Relaxed structures: Ni2Si on Si(110), with segregated La

The contact is strained to fit the semiconductor's face, in one or more orientations, and the learned potential PET-MAD chose the terminations. DFT then relaxed each cell, with the semiconductor's middle held.

A periodic cell with two interfaces (La2Ni63Si108), relaxed in r2SCAN:
173
Lattice="3.8464 5.4397 0 -7.6929 5.4397 0 4.5341 0.0329 40.9961" pbc="T T T"
Si -1.923 2.72 0
Si 1.923 2.72 0
Si -3.846 4.08 0
Si 0 4.08 0
Si -1.923 8.159 0
Si -3.846 9.519 0
Si -3.846 5.44 1.923
Si 0 5.44 1.923
Si 3.846 5.44 1.923
Si -5.77 6.8 1.923
Si -1.923 6.8 1.923
Si 1.923 6.8 1.923
Si -1.923 2.72 3.846
Si 1.923 2.72 3.846
Si -3.846 4.08 3.846
Si 0 4.08 3.846
Si -1.923 8.159 3.846
Si -3.846 9.519 3.846
Si -3.829 5.422 5.787
Si -0.024 5.443 5.764
Si 3.856 5.44 5.784
Si -5.757 6.796 5.763
Si -1.924 6.806 5.768
Si 1.917 6.782 5.789
Si 1.889 2.8 7.619
Si -3.856 3.994 7.658
Si -0.068 4.075 7.678
Si -1.962 8.114 7.721
Si -3.836 9.533 7.727
Si -1.935 2.644 7.764
Si -3.8 6.179 8.498
Si 1.861 1.477 9.515
Si -0.014 5.266 9.691
Si 3.91 5.403 9.693
Si 1.897 6.661 9.698
Si -1.812 6.784 9.661
La -4.014 4.86 11.132
Si 2.228 2.515 11.588
Si -0.093 3.777 11.556
Si 4.066 4.092 11.68
Si 1.863 7.653 11.811
Si -1.97 7.798 11.767
Ni -0.098 7.826 13.121
Ni 1.357 3.747 13.325
Ni -1.726 3.865 13.348
Ni -5.438 6.459 13.374
Ni -2.466 6.48 13.53
Ni 3.682 5.03 13.734
Si -0.252 5.512 13.692
Ni 1.832 6.584 13.803
Ni -2.027 9.135 13.827
Si 0.151 1.904 13.888
Si -3.796 4.708 14.037
Si -4.14 8.131 14.027
Si 1.983 4.735 15.361
Si 5.402 5.446 15.408
Si 1.494 8.202 15.426
Ni -0.068 3.716 15.459
Ni 1.79 2.258 15.629
Ni -2.019 5.018 15.65
Si -1.832 7.505 15.555
Ni -3.881 6.479 15.71
Ni 0.21 6.38 15.778
Ni 3.277 6.532 15.898
Ni 4.035 3.699 15.974
Ni -0.628 9.346 15.991
Ni -1.48 3.214 17.496
Ni 1.809 3.848 17.489
Si -0.234 5.083 17.61
Ni -5.359 5.867 17.586
Ni -2.015 6.513 17.633
Si 0.491 2.001 17.688
Si 3.557 2.333 17.739
Si -3.348 4.726 17.744
Ni 1.755 6.278 17.808
Ni 0.005 7.872 17.807
Ni 3.851 5.162 17.902
Ni -2.124 8.95 17.899
Ni 1.942 1.994 19.546
Ni 0.232 3.662 19.46
Si 1.489 7.933 19.548
Ni -1.89 4.727 19.586
Si 2.184 4.849 19.577
Si 5.327 5.197 19.642
Ni -3.605 6.385 19.611
Ni 0.11 6.148 19.654
Ni 3.411 6.745 19.725
Si -1.647 7.566 19.663
Ni -0.434 9.462 19.731
Ni 3.945 3.418 19.765
Ni -1.309 3.06 21.465
Ni 2.003 3.639 21.478
Si -0.073 4.903 21.508
Ni 2.555 0.298 21.55
Si 0.642 1.868 21.611
Si 3.752 2.174 21.636
Si -3.174 4.607 21.624
Ni 1.855 6.137 21.611
Ni -1.803 6.359 21.588
Ni 0.153 7.824 21.574
Ni 3.983 5.08 21.653
Ni -2.005 8.838 21.662
Ni 0.345 3.572 23.327
Ni 2.072 1.93 23.422
Si 1.59 7.817 23.436
Ni -1.797 4.627 23.544
Si 2.322 4.71 23.509
Si 5.361 5.101 23.492
Ni 0.195 6.044 23.467
Ni -3.485 6.284 23.507
Ni 4.095 3.292 23.612
Ni 3.546 6.624 23.619
Si -1.541 7.483 23.589
Ni -0.359 9.374 23.574
Ni 2.532 0.375 25.304
Ni -1.047 3.011 25.274
Ni 1.773 3.418 25.429
Ni 1.97 6.004 25.432
Ni 0.301 7.693 25.361
Si -0.038 4.968 25.479
Ni -1.895 6.285 25.535
Si 3.802 2.265 25.619
Si -3.249 4.469 25.572
Ni 3.97 4.718 25.66
Ni -1.803 8.747 25.69
Si 4.392 6.942 25.786
Si 2.086 7.578 27.184
Ni -1.605 4.521 27.343
Si 5.73 4.866 27.307
Ni -3.814 6.083 27.314
Si 2.056 4.66 27.369
Ni 0.256 6.296 27.401
Si -1.822 7.257 27.583
Ni 0.458 2.975 27.669
Ni -0.086 8.86 27.748
Ni 3.857 5.907 27.973
Si 2.093 1.711 28.435
Si 0.018 4.758 29.018
Si -2.971 5.009 29.103
Ni 4.099 1.932 29.429
Si 4.183 4.241 29.481
Si -1.412 8.584 29.588
La 1.99 7.861 30.075
Si 2.623 1.499 31.209
Si 0.483 5.4 31.25
Si 4.559 5.523 31.385
Si -3.145 5.587 31.372
Si -1.259 7.009 31.405
Si 2.51 6.081 32.39
Si 2.627 2.77 33.208
Si 0.712 4.131 33.237
Si 4.547 4.146 33.309
Si 0.708 9.58 33.29
Si -1.217 8.246 33.37
Si 2.611 8.213 33.374
Si 2.6 1.42 35.177
Si -3.161 5.503 35.219
Si 0.676 5.45 35.205
Si 4.528 5.482 35.234
Si -1.22 6.834 35.241
Si 2.589 6.82 35.249
Si 2.611 2.753 37.15
Si 0.688 4.113 37.15
Si 4.534 4.113 37.15
Si -1.236 8.192 37.15
Si 2.611 8.192 37.15
Si 0.688 9.552 37.15
Si 2.611 1.393 39.073
Si -3.159 5.473 39.073
Si 0.688 5.473 39.073
Si 4.534 5.473 39.073
Si -1.236 6.832 39.073
Si 2.611 6.832 39.073
